Relaxed structures from a DFT study of trimethyl(pyrrolidino)silane adsorbed on bare β-Mo2N(001)

They can include metastable forms and reference structures, such as a clean host or a free molecule. Learned potentials proposed many of the starting structures, and made any amorphous part.

A slab (C7H17Mo64N33Si), relaxed in r2SCAN+rVV10 with the first 48 atoms held:
122
Lattice="12.0144 0 0 0 12.0144 0 0 0 30" pbc="T T F"
Mo 3.004 0 5
Mo 9.011 0 5
Mo 0 3.004 5
Mo 6.007 3.004 5
Mo 3.004 6.007 5
Mo 9.011 6.007 5
Mo 0 9.011 5
Mo 6.007 9.011 5
N 4.505 1.502 5.111
N 10.513 1.502 5.111
N 1.502 4.505 5.111
N 7.509 4.505 5.111
N 4.505 7.509 5.111
N 10.513 7.509 5.111
N 1.502 10.513 5.111
N 7.509 10.513 5.111
Mo 0 0 5.221
Mo 6.007 0 5.221
Mo 3.004 3.004 5.221
Mo 9.011 3.004 5.221
Mo 0 6.007 5.221
Mo 6.007 6.007 5.221
Mo 3.004 9.011 5.221
Mo 9.011 9.011 5.221
Mo 1.502 1.502 6.975
Mo 7.509 1.502 6.975
Mo 4.505 4.505 6.975
Mo 10.513 4.505 6.975
Mo 1.502 7.509 6.975
Mo 7.509 7.509 6.975
Mo 4.505 10.513 6.975
Mo 10.513 10.513 6.975
N 3.004 0 7.085
N 9.011 0 7.085
N 0 3.004 7.085
N 6.007 3.004 7.085
N 3.004 6.007 7.085
N 9.011 6.007 7.085
N 0 9.011 7.085
N 6.007 9.011 7.085
Mo 4.505 1.502 7.196
Mo 10.513 1.502 7.196
Mo 1.502 4.505 7.196
Mo 7.509 4.505 7.196
Mo 4.505 7.509 7.196
Mo 10.513 7.509 7.196
Mo 1.502 10.513 7.196
Mo 7.509 10.513 7.196
N 1.51 1.494 9.072
N 7.501 1.498 9.077
N 4.506 4.502 9.081
N 10.512 4.505 9.086
N 1.508 7.518 9.079
N 7.508 7.509 9.076
N 4.502 10.518 9.05
N 10.516 10.511 9.079
Mo 3.012 2.994 9.19
Mo 9.001 3.001 9.187
Mo 0.001 6.015 9.186
Mo 6.013 6.001 9.185
Mo 3.012 9.037 9.188
Mo 9.014 9.006 9.184
Mo 0.011 12.005 9.187
Mo 5.983 12.009 9.176
Mo 9.018 0.006 9.298
Mo -0.001 3.005 9.302
Mo 6.002 2.999 9.307
Mo 2.996 5.997 9.299
Mo 9.012 6.007 9.307
Mo 0.004 9.014 9.307
Mo 6.003 9.015 9.313
Mo 3.014 12.005 9.331
Mo 4.502 1.506 10.994
Mo 10.509 1.508 10.97
Mo 1.497 4.509 10.971
Mo 7.508 4.509 10.972
Mo 4.502 7.487 10.956
Mo 10.509 7.512 10.97
Mo 1.497 10.519 11
Mo 7.531 10.521 10.956
Mo 1.482 1.527 11.054
Mo 7.557 1.53 11.064
Mo 4.504 4.509 11.069
Mo 10.514 4.505 11.073
Mo 1.472 7.46 11.065
Mo 7.506 7.513 11.062
Mo 4.542 10.463 11.135
Mo 10.499 10.514 11.066
N 6.025 0.013 11.291
N 11.995 0.019 11.349
N 2.99 8.978 11.305
N 2.988 3.019 11.361
N 9.022 3.022 11.381
N 6.014 6.001 11.371
N 11.995 5.995 11.382
N 9.01 9.007 11.372
H 4.738 8.087 13.085
H 1.843 9.921 13.247
H 6.793 10.913 13.22
H 1.382 11.659 13.349
H 5.05 1.054 13.358
H 3.344 1.579 13.488
N 4.795 10.167 13.551
H 7.256 8.615 13.716
C 1.878 10.832 13.87
C 4.145 1.022 13.987
C 4.535 8.746 13.951
C 6.199 10.467 14.027
H 3.491 8.59 14.227
Si 3.629 11.276 14.365
C 6.778 9.156 14.543
H 1.26 10.597 14.742
H 6.179 11.22 14.823
H 4.4 1.575 14.895
C 5.552 8.391 15.023
H 5.712 7.313 15.078
H 7.533 9.317 15.313
H 5.231 8.742 16.006
C 3.712 11.038 16.224
H 3.37 10.046 16.529
H 4.703 11.205 16.65
H 3.036 11.765 16.684

A slab (C7H17Mo64N33Si), relaxed in r2SCAN+rVV10 with the first 48 atoms held:
122
Lattice="12.0144 0 0 0 12.0144 0 0 0 30" pbc="T T F"
Mo 3.004 0 5
Mo 9.011 0 5
Mo 0 3.004 5
Mo 6.007 3.004 5
Mo 3.004 6.007 5
Mo 9.011 6.007 5
Mo 0 9.011 5
Mo 6.007 9.011 5
N 4.505 1.502 5.111
N 10.513 1.502 5.111
N 1.502 4.505 5.111
N 7.509 4.505 5.111
N 4.505 7.509 5.111
N 10.513 7.509 5.111
N 1.502 10.513 5.111
N 7.509 10.513 5.111
Mo 0 0 5.221
Mo 6.007 0 5.221
Mo 3.004 3.004 5.221
Mo 9.011 3.004 5.221
Mo 0 6.007 5.221
Mo 6.007 6.007 5.221
Mo 3.004 9.011 5.221
Mo 9.011 9.011 5.221
Mo 1.502 1.502 6.975
Mo 7.509 1.502 6.975
Mo 4.505 4.505 6.975
Mo 10.513 4.505 6.975
Mo 1.502 7.509 6.975
Mo 7.509 7.509 6.975
Mo 4.505 10.513 6.975
Mo 10.513 10.513 6.975
N 3.004 0 7.085
N 9.011 0 7.085
N 0 3.004 7.085
N 6.007 3.004 7.085
N 3.004 6.007 7.085
N 9.011 6.007 7.085
N 0 9.011 7.085
N 6.007 9.011 7.085
Mo 4.505 1.502 7.196
Mo 10.513 1.502 7.196
Mo 1.502 4.505 7.196
Mo 7.509 4.505 7.196
Mo 4.505 7.509 7.196
Mo 10.513 7.509 7.196
Mo 1.502 10.513 7.196
Mo 7.509 10.513 7.196
N 1.506 1.498 9.047
N 7.506 1.504 9.08
N 4.5 4.497 9.079
N 10.513 4.505 9.075
N 1.5 7.512 9.081
N 7.509 7.509 9.086
N 4.498 10.52 9.071
N 10.521 10.519 9.079
Mo 0.023 0.01 9.184
Mo 5.997 0.01 9.188
Mo 2.994 2.981 9.185
Mo 9.005 3.009 9.185
Mo 6.003 6 9.186
Mo 12.009 6.013 9.185
Mo 2.994 9.021 9.188
Mo 9.018 9.014 9.186
Mo 2.995 0.009 9.327
Mo 0.004 3 9.316
Mo 6.004 3.002 9.307
Mo 3.008 6.014 9.3
Mo 9.009 6.008 9.306
Mo 0.002 9.014 9.306
Mo 6.008 9.01 9.301
Mo 9.004 12.01 9.3
Mo 4.51 1.497 10.998
Mo 10.498 1.501 10.961
Mo 1.502 4.521 10.961
Mo 7.509 4.506 10.971
Mo 4.509 7.506 10.97
Mo 10.512 7.509 10.971
Mo 1.507 10.507 10.995
Mo 7.512 10.509 10.97
Mo 1.476 1.526 11.13
Mo 7.52 1.502 11.068
Mo 10.509 4.508 11.06
Mo 4.537 4.553 11.065
Mo 1.502 7.5 11.069
Mo 7.508 7.511 11.073
Mo 4.527 10.489 11.053
Mo 10.466 10.481 11.065
N 3.013 3.034 11.303
N 11.986 12.003 11.303
N 9.004 3.014 11.371
N 6.024 6.022 11.382
N 12.004 6.015 11.37
N 3.018 8.995 11.356
N 8.997 8.994 11.382
N 6.024 11.998 11.352
H 11.158 1.993 13.096
H 0.988 3.855 13.095
H 4.116 2.075 13.253
H 0.975 10.892 13.267
H 4.618 0.354 13.392
N 1.192 1.809 13.527
H 2.686 10.392 13.467
C 4.09 1.175 13.891
C 11.785 1.575 13.91
C 1.4 3.233 13.915
C 1.857 10.938 13.93
H 11.562 0.513 13.991
H 2.459 3.47 14.014
Si 2.341 0.684 14.352
H 4.681 1.437 14.774
H 1.567 10.377 14.823
H 10.487 2.799 15.135
H 0.116 4.503 15.107
C 11.5 2.398 15.172
C 0.555 3.507 15.167
H 11.574 1.785 16.07
H 1.162 3.473 16.072
C 2.252 0.817 16.221
H 2.984 0.108 16.623
H 1.28 0.541 16.632
H 2.525 1.804 16.596

A slab (C7H17Mo64N33Si), relaxed in r2SCAN+rVV10 with the first 48 atoms held:
122
Lattice="12.0144 0 0 0 12.0144 0 0 0 30" pbc="T T F"
Mo 3.004 0 5
Mo 9.011 0 5
Mo 0 3.004 5
Mo 6.007 3.004 5
Mo 3.004 6.007 5
Mo 9.011 6.007 5
Mo 0 9.011 5
Mo 6.007 9.011 5
N 4.505 1.502 5.111
N 10.513 1.502 5.111
N 1.502 4.505 5.111
N 7.509 4.505 5.111
N 4.505 7.509 5.111
N 10.513 7.509 5.111
N 1.502 10.513 5.111
N 7.509 10.513 5.111
Mo 0 0 5.221
Mo 6.007 0 5.221
Mo 3.004 3.004 5.221
Mo 9.011 3.004 5.221
Mo 0 6.007 5.221
Mo 6.007 6.007 5.221
Mo 3.004 9.011 5.221
Mo 9.011 9.011 5.221
Mo 1.502 1.502 6.975
Mo 7.509 1.502 6.975
Mo 4.505 4.505 6.975
Mo 10.513 4.505 6.975
Mo 1.502 7.509 6.975
Mo 7.509 7.509 6.975
Mo 4.505 10.513 6.975
Mo 10.513 10.513 6.975
N 3.004 0 7.085
N 9.011 0 7.085
N 0 3.004 7.085
N 6.007 3.004 7.085
N 3.004 6.007 7.085
N 9.011 6.007 7.085
N 0 9.011 7.085
N 6.007 9.011 7.085
Mo 4.505 1.502 7.196
Mo 10.513 1.502 7.196
Mo 1.502 4.505 7.196
Mo 7.509 4.505 7.196
Mo 4.505 7.509 7.196
Mo 10.513 7.509 7.196
Mo 1.502 10.513 7.196
Mo 7.509 10.513 7.196
N 1.501 1.505 9.081
N 7.509 1.502 9.086
N 4.497 4.514 9.072
N 10.521 4.51 9.077
N 1.506 7.504 9.05
N 7.506 7.511 9.079
N 4.5 10.504 9.079
N 10.514 10.513 9.076
Mo 12.009 0.006 9.185
Mo 2.995 3.014 9.19
Mo 9.02 3.006 9.187
Mo 0.024 6.013 9.176
Mo 5.997 6.016 9.188
Mo 2.995 8.985 9.187
Mo 9.008 9.015 9.184
Mo 6.006 12.006 9.186
Mo 3.011 0.01 9.299
Mo 9.01 0 9.307
Mo 0.005 3.009 9.307
Mo 6.008 3.002 9.302
Mo 2.993 6.017 9.331
Mo 9.003 6.001 9.298
Mo 0.004 9.007 9.313
Mo 6.003 9.008 9.307
Mo 4.51 1.498 10.97
Mo 10.514 1.498 10.972
Mo 1.506 4.5 10.994
Mo 7.512 4.499 10.97
Mo 4.51 7.503 11
Mo 10.49 7.501 10.956
Mo 1.506 10.534 10.956
Mo 7.512 10.51 10.97
Mo 1.504 1.498 11.069
Mo 7.508 1.503 11.073
Mo 4.525 4.48 11.054
Mo 10.465 4.477 11.064
Mo 7.522 7.508 11.066
Mo 1.462 7.557 11.135
Mo 10.515 10.509 11.062
Mo 4.535 10.562 11.065
N 6.027 5.989 11.349
N 11.997 5.993 11.293
N 3.016 9.043 11.304
N 6.026 0.012 11.382
N 12.007 0.006 11.37
N 3.019 2.989 11.362
N 8.999 2.986 11.381
N 9.011 9.014 11.372
H 1.254 9.932 13.082
H 11.227 7.092 13.224
H 4.159 8.11 13.25
H 4.618 6.37 13.339
H 0.964 4.95 13.364
H 2.669 4.426 13.508
N 1.207 7.852 13.551
H 10.752 9.391 13.71
C 4.126 7.195 13.868
C 1.459 9.275 13.949
C 1.865 4.987 13.998
C 11.818 7.545 14.029
H 2.501 9.437 14.227
Si 2.377 6.75 14.368
C 11.231 8.854 14.54
H 4.749 7.424 14.738
H 11.843 6.796 14.829
H 1.604 4.44 14.909
C 0.439 9.628 15.019
H 0.273 10.705 15.071
H 10.476 8.693 15.309
H 0.76 9.28 16.003
C 2.296 6.999 16.226
H 2.636 7.994 16.523
H 2.976 6.277 16.69
H 1.307 6.832 16.655

A slab (C7H17Mo64N33Si), relaxed in r2SCAN+rVV10 with the first 48 atoms held:
122
Lattice="12.0144 0 0 0 12.0144 0 0 0 30" pbc="T T F"
Mo 3.004 0 5
Mo 9.011 0 5
Mo 0 3.004 5
Mo 6.007 3.004 5
Mo 3.004 6.007 5
Mo 9.011 6.007 5
Mo 0 9.011 5
Mo 6.007 9.011 5
N 4.505 1.502 5.111
N 10.513 1.502 5.111
N 1.502 4.505 5.111
N 7.509 4.505 5.111
N 4.505 7.509 5.111
N 10.513 7.509 5.111
N 1.502 10.513 5.111
N 7.509 10.513 5.111
Mo 0 0 5.221
Mo 6.007 0 5.221
Mo 3.004 3.004 5.221
Mo 9.011 3.004 5.221
Mo 0 6.007 5.221
Mo 6.007 6.007 5.221
Mo 3.004 9.011 5.221
Mo 9.011 9.011 5.221
Mo 1.502 1.502 6.975
Mo 7.509 1.502 6.975
Mo 4.505 4.505 6.975
Mo 10.513 4.505 6.975
Mo 1.502 7.509 6.975
Mo 7.509 7.509 6.975
Mo 4.505 10.513 6.975
Mo 10.513 10.513 6.975
N 3.004 0 7.085
N 9.011 0 7.085
N 0 3.004 7.085
N 6.007 3.004 7.085
N 3.004 6.007 7.085
N 9.011 6.007 7.085
N 0 9.011 7.085
N 6.007 9.011 7.085
Mo 4.505 1.502 7.196
Mo 10.513 1.502 7.196
Mo 1.502 4.505 7.196
Mo 7.509 4.505 7.196
Mo 4.505 7.509 7.196
Mo 10.513 7.509 7.196
Mo 1.502 10.513 7.196
Mo 7.509 10.513 7.196
N 7.505 1.498 9.047
N 1.505 1.5 9.081
N 4.509 4.501 9.082
N 10.51 4.5 9.075
N 1.504 7.51 9.085
N 7.508 7.513 9.079
N 4.512 10.518 9.068
N 10.508 10.516 9.08
Mo 6.023 0.016 9.19
Mo 3.009 3.002 9.195
Mo 8.997 2.988 9.163
Mo 6.001 6.011 9.184
Mo 12.013 6.003 9.186
Mo 3.008 9.014 9.18
Mo 9.007 9.018 9.194
Mo -0.001 12.012 9.187
Mo 3.002 0 9.302
Mo 8.994 0.002 9.325
Mo 0.01 3.009 9.301
Mo 6.011 2.986 9.327
Mo 3.001 6.003 9.308
Mo 9.014 6.012 9.3
Mo 6.002 9.005 9.302
Mo 12.008 9.007 9.306
Mo 4.495 1.494 10.992
Mo 10.532 1.505 10.955
Mo 1.502 4.504 10.977
Mo 7.51 4.53 10.95
Mo 4.503 7.504 10.966
Mo 10.512 7.508 10.976
Mo 1.494 10.512 10.966
Mo 7.499 10.501 10.997
Mo 1.497 1.501 11.07
Mo 7.554 1.518 11.134
Mo 4.512 4.507 11.068
Mo 10.547 4.54 11.062
Mo 1.5 7.511 11.072
Mo 7.51 7.488 11.066
Mo 4.456 10.472 11.05
Mo 10.522 10.513 11.066
N 9.032 3.042 11.284
N 5.993 12.008 11.302
N 2.995 3.013 11.37
N 0.016 6.02 11.378
N 5.997 6.012 11.378
N 2.987 8.997 11.381
N 9.021 8.994 11.361
N 0.004 12.01 11.376
H 9.872 1.553 13.139
H 7.032 3.635 13.221
H 8.059 10.834 13.201
H 4.949 1.909 13.316
H 6.359 10.237 13.315
H 4.305 0.257 13.559
N 7.776 1.647 13.571
H 9.316 4.124 13.775
C 7.16 10.768 13.847
C 4.918 1.046 14.007
C 9.193 1.387 13.993
C 7.465 3.052 14.046
H 9.331 0.347 14.297
Si 6.665 0.48 14.377
C 8.765 3.635 14.586
H 7.455 10.133 14.686
H 6.699 3.027 14.83
H 4.397 1.398 14.901
C 9.531 2.408 15.067
H 10.607 2.575 15.136
H 8.588 4.377 15.365
H 9.169 2.08 16.045
C 6.895 0.538 16.237
H 7.884 0.192 16.546
H 6.723 1.525 16.672
H 6.164 11.872 16.683

A slab (C7H17Mo64N33Si), relaxed in r2SCAN+rVV10 with the first 48 atoms held:
122
Lattice="12.0144 0 0 0 12.0144 0 0 0 30" pbc="T T F"
Mo 3.004 0 5
Mo 9.011 0 5
Mo 0 3.004 5
Mo 6.007 3.004 5
Mo 3.004 6.007 5
Mo 9.011 6.007 5
Mo 0 9.011 5
Mo 6.007 9.011 5
N 4.505 1.502 5.111
N 10.513 1.502 5.111
N 1.502 4.505 5.111
N 7.509 4.505 5.111
N 4.505 7.509 5.111
N 10.513 7.509 5.111
N 1.502 10.513 5.111
N 7.509 10.513 5.111
Mo 0 0 5.221
Mo 6.007 0 5.221
Mo 3.004 3.004 5.221
Mo 9.011 3.004 5.221
Mo 0 6.007 5.221
Mo 6.007 6.007 5.221
Mo 3.004 9.011 5.221
Mo 9.011 9.011 5.221
Mo 1.502 1.502 6.975
Mo 7.509 1.502 6.975
Mo 4.505 4.505 6.975
Mo 10.513 4.505 6.975
Mo 1.502 7.509 6.975
Mo 7.509 7.509 6.975
Mo 4.505 10.513 6.975
Mo 10.513 10.513 6.975
N 3.004 0 7.085
N 9.011 0 7.085
N 0 3.004 7.085
N 6.007 3.004 7.085
N 3.004 6.007 7.085
N 9.011 6.007 7.085
N 0 9.011 7.085
N 6.007 9.011 7.085
Mo 4.505 1.502 7.196
Mo 10.513 1.502 7.196
Mo 1.502 4.505 7.196
Mo 7.509 4.505 7.196
Mo 4.505 7.509 7.196
Mo 10.513 7.509 7.196
Mo 1.502 10.513 7.196
Mo 7.509 10.513 7.196
N 1.495 1.494 9.058
N 7.511 1.499 9.08
N 4.501 4.501 9.087
N 10.514 4.504 9.076
N 1.499 7.512 9.08
N 7.515 7.515 9.085
N 4.502 10.515 9.078
N 10.52 10.517 9.056
Mo 6.008 0.001 9.185
Mo 2.992 2.994 9.185
Mo 9.012 2.999 9.186
Mo 0.001 6.008 9.185
Mo 6.009 6.008 9.189
Mo 2.996 9.016 9.192
Mo 9.025 9.024 9.182
Mo -0.001 12.007 9.174
Mo 3.001 0.001 9.31
Mo 0.001 3.004 9.304
Mo 6.009 3.006 9.308
Mo 3.008 6.011 9.306
Mo 9.008 6.005 9.305
Mo 6.003 9.008 9.306
Mo 12.012 9.015 9.316
Mo 9.012 12.01 9.311
Mo 4.514 1.506 10.967
Mo 10.52 1.509 10.978
Mo 1.507 4.519 10.963
Mo 7.511 4.501 10.974
Mo 4.503 7.51 10.974
Mo 10.508 7.492 10.966
Mo 1.511 10.522 10.998
Mo 7.494 10.507 10.965
Mo 1.539 1.549 11.066
Mo 7.501 1.493 11.067
Mo 4.518 4.519 11.074
Mo 10.515 4.515 11.063
Mo 1.492 7.5 11.068
Mo 7.484 7.482 11.072
Mo 4.516 10.518 11.065
Mo 10.468 10.478 11.087
N 0.002 0.005 11.298
N 8.978 8.978 11.344
N 6.005 0 11.376
N 3.027 3.029 11.368
N 9.002 3.009 11.355
N -0.001 6.004 11.378
N 6.003 6.001 11.383
N 3.015 9 11.356
H 10.616 1.583 13.133
H 1.865 11.225 13.18
H 10.094 11.281 13.183
H 1.418 1.626 13.262
H 10.836 9.626 13.351
H 10.768 3.829 13.703
H 1.466 9.562 13.744
H 1.127 3.873 13.809
C 10.514 10.534 13.887
C 1.567 10.608 14.052
C 10.812 1.718 14.24
C 1.112 1.759 14.341
C 11.162 3.186 14.499
H 9.674 10.239 14.52
C 0.688 3.214 14.566
N 11.965 0.966 14.655
H 9.895 1.381 14.728
H 2.424 10.663 14.729
Si 11.99 11.239 14.802
H 1.988 1.455 14.916
H 10.72 3.523 15.437
H 1.03 3.559 15.542
C 11.897 10.74 16.596
H 11.907 9.652 16.703
H 10.98 11.113 17.061
H 0.728 11.14 17.16

A slab (C7H17Mo64N33Si), relaxed in rev-vdW-DF2 with the first 48 atoms held:
122
Lattice="12.0456 0 0 0 12.0456 0 0 0 30.078" pbc="T T F"
Mo 3.012 0 5.013
Mo 9.034 0 5.013
Mo 0 3.012 5.013
Mo 6.023 3.012 5.013
Mo 3.012 6.023 5.013
Mo 9.034 6.023 5.013
Mo 0 9.034 5.013
Mo 6.023 9.034 5.013
N 4.517 1.506 5.124
N 10.54 1.506 5.124
N 1.506 4.517 5.124
N 7.529 4.517 5.124
N 4.517 7.529 5.124
N 10.54 7.529 5.124
N 1.506 10.54 5.124
N 7.529 10.54 5.124
Mo 0 0 5.235
Mo 6.023 0 5.235
Mo 3.012 3.012 5.235
Mo 9.034 3.012 5.235
Mo 0 6.023 5.235
Mo 6.023 6.023 5.235
Mo 3.012 9.034 5.235
Mo 9.034 9.034 5.235
Mo 1.506 1.506 6.993
Mo 7.529 1.506 6.993
Mo 4.517 4.517 6.993
Mo 10.54 4.517 6.993
Mo 1.506 7.529 6.993
Mo 7.529 7.529 6.993
Mo 4.517 10.54 6.993
Mo 10.54 10.54 6.993
N 3.012 0 7.103
N 9.034 0 7.103
N 0 3.012 7.103
N 6.023 3.012 7.103
N 3.012 6.023 7.103
N 9.034 6.023 7.103
N 0 9.034 7.103
N 6.023 9.034 7.103
Mo 4.517 1.506 7.215
Mo 10.54 1.506 7.215
Mo 1.506 4.517 7.215
Mo 7.529 4.517 7.215
Mo 4.517 7.529 7.215
Mo 10.54 7.529 7.215
Mo 1.506 10.54 7.215
Mo 7.529 10.54 7.215
N 1.513 1.499 9.099
N 7.523 1.502 9.104
N 4.518 4.514 9.106
N 10.54 4.517 9.11
N 1.51 7.535 9.105
N 7.527 7.529 9.103
N 4.514 10.544 9.081
N 10.543 10.539 9.105
Mo 3.019 3.004 9.213
Mo 9.027 3.009 9.208
Mo 0.001 6.029 9.208
Mo 6.028 6.019 9.207
Mo 9.036 9.03 9.206
Mo 3.019 9.057 9.214
Mo 0.009 12.038 9.211
Mo 6.001 12.041 9.204
Mo 9.04 0.005 9.319
Mo -0.001 3.013 9.322
Mo 6.019 3.008 9.325
Mo 3.005 6.015 9.319
Mo 9.035 6.023 9.326
Mo 0.003 9.037 9.325
Mo 6.019 9.039 9.334
Mo 3.021 12.037 9.346
Mo 4.513 1.513 11.028
Mo 10.536 1.512 11.01
Mo 1.501 4.521 11.011
Mo 7.528 4.519 11.011
Mo 4.515 7.508 10.994
Mo 10.538 7.531 11.01
Mo 1.499 10.546 11.032
Mo 7.55 10.547 10.995
Mo 1.489 1.527 11.088
Mo 7.568 1.532 11.098
Mo 4.517 4.522 11.101
Mo 10.54 4.517 11.105
Mo 1.477 7.488 11.098
Mo 7.528 7.531 11.096
Mo 10.528 10.54 11.099
Mo 4.549 10.499 11.173
N 6.039 0.014 11.321
N 2.998 9.007 11.332
N 12.028 0.016 11.372
N 2.998 3.026 11.382
N 9.044 3.027 11.398
N 6.03 6.018 11.388
N 12.029 6.013 11.399
N 9.035 9.031 11.39
H 4.718 8.12 13.127
H 6.818 10.912 13.248
H 1.818 10.004 13.275
H 5.031 1.103 13.369
H 1.343 11.743 13.476
H 3.322 1.636 13.593
N 4.793 10.211 13.593
H 7.264 8.629 13.805
C 1.865 10.893 13.946
C 4.148 1.061 14.044
C 4.517 8.789 13.998
C 6.205 10.498 14.071
H 3.461 8.641 14.267
Si 3.63 11.338 14.422
C 6.765 9.186 14.62
H 1.271 10.602 14.829
H 6.197 11.282 14.849
H 4.455 1.598 14.957
H 5.68 7.337 15.133
C 5.524 8.424 15.083
H 7.509 9.354 15.412
H 5.191 8.77 16.073
C 3.733 11.109 16.292
H 3.389 10.115 16.612
H 4.738 11.28 16.705
H 3.06 11.85 16.755

A slab (C7H17Mo64N33Si), relaxed in vdW-DF2 with the first 48 atoms held:
122
Lattice="12.3616 0 0 0 12.3616 0 0 0 30.867" pbc="T T F"
Mo 3.091 0 5.144
Mo 9.271 0 5.144
Mo 0 3.091 5.144
Mo 6.181 3.091 5.144
Mo 3.091 6.181 5.144
Mo 9.271 6.181 5.144
Mo 0 9.271 5.144
Mo 6.181 9.271 5.144
N 4.635 1.545 5.259
N 10.817 1.545 5.259
N 1.545 4.635 5.259
N 7.726 4.635 5.259
N 4.635 7.726 5.259
N 10.817 7.726 5.259
N 1.545 10.817 5.259
N 7.726 10.817 5.259
Mo 0 0 5.372
Mo 6.181 0 5.372
Mo 3.091 3.091 5.372
Mo 9.271 3.091 5.372
Mo 0 6.181 5.372
Mo 6.181 6.181 5.372
Mo 3.091 9.271 5.372
Mo 9.271 9.271 5.372
Mo 1.545 1.545 7.177
Mo 7.726 1.545 7.177
Mo 4.635 4.635 7.177
Mo 10.817 4.635 7.177
Mo 1.545 7.726 7.177
Mo 7.726 7.726 7.177
Mo 4.635 10.817 7.177
Mo 10.817 10.817 7.177
N 3.091 0 7.29
N 9.271 0 7.29
N 0 3.091 7.29
N 6.181 3.091 7.29
N 3.091 6.181 7.29
N 9.271 6.181 7.29
N 0 9.271 7.29
N 6.181 9.271 7.29
Mo 4.635 1.545 7.404
Mo 10.817 1.545 7.404
Mo 1.545 4.635 7.404
Mo 7.726 4.635 7.404
Mo 4.635 7.726 7.404
Mo 10.817 7.726 7.404
Mo 1.545 10.817 7.404
Mo 7.726 10.817 7.404
N 4.633 10.821 9.345
N 1.551 1.54 9.356
N 7.719 1.539 9.357
N 4.637 4.635 9.359
N 10.816 4.636 9.366
N 1.553 7.733 9.358
N 7.722 7.729 9.353
N 10.817 10.816 9.357
Mo 0.002 0 9.46
Mo 3.092 3.088 9.462
Mo 9.265 3.088 9.46
Mo 0.003 6.186 9.461
Mo 6.182 6.181 9.46
Mo 3.103 9.29 9.464
Mo 9.27 9.27 9.457
Mo 6.161 12.352 9.463
Mo 9.282 0.011 9.609
Mo 0 3.092 9.615
Mo 6.182 3.091 9.614
Mo 3.08 6.169 9.611
Mo 9.271 6.181 9.615
Mo 0.001 9.271 9.613
Mo 6.175 9.277 9.629
Mo 3.1 12.353 9.639
Mo 10.819 1.548 11.32
Mo 4.645 1.557 11.318
Mo 1.544 4.635 11.32
Mo 7.723 4.643 11.32
Mo 4.624 7.706 11.303
Mo 10.81 7.731 11.319
Mo 1.529 10.809 11.315
Mo 7.747 10.832 11.3
Mo 1.541 1.551 11.402
Mo 7.767 1.578 11.408
Mo 4.633 4.629 11.41
Mo 10.814 4.638 11.415
Mo 1.51 7.687 11.408
Mo 7.73 7.724 11.403
Mo 10.821 10.818 11.408
Mo 4.662 10.78 11.479
N 6.194 0.022 11.652
N 12.354 0.011 11.692
N 3.08 3.095 11.696
N 9.283 3.107 11.707
N 6.181 6.179 11.695
N 12.344 6.168 11.707
N 3.061 9.256 11.651
N 9.272 9.274 11.691
H 4.669 8.389 13.596
H 6.992 10.992 13.7
H 4.076 1.327 13.849
H 1.855 11.629 13.796
H 7.4 8.685 14.133
N 4.958 10.431 14.21
C 4.626 8.978 14.524
C 6.446 10.594 14.561
C 4.468 0.993 14.818
H 5.552 1.123 14.807
C 2.104 11.327 14.819
H 3.607 8.877 14.902
C 6.968 9.208 14.996
H 1.776 10.294 14.961
Si 3.936 11.582 15.189
H 5.815 7.375 15.418
H 6.574 11.324 15.365
C 5.711 8.46 15.482
H 1.508 11.958 15.487
H 4.057 1.672 15.572
H 7.748 9.287 15.755
H 5.478 8.719 16.518
C 4.188 11.256 17.045
H 3.828 10.266 17.34
H 5.231 11.342 17.359
H 3.614 11.992 17.616
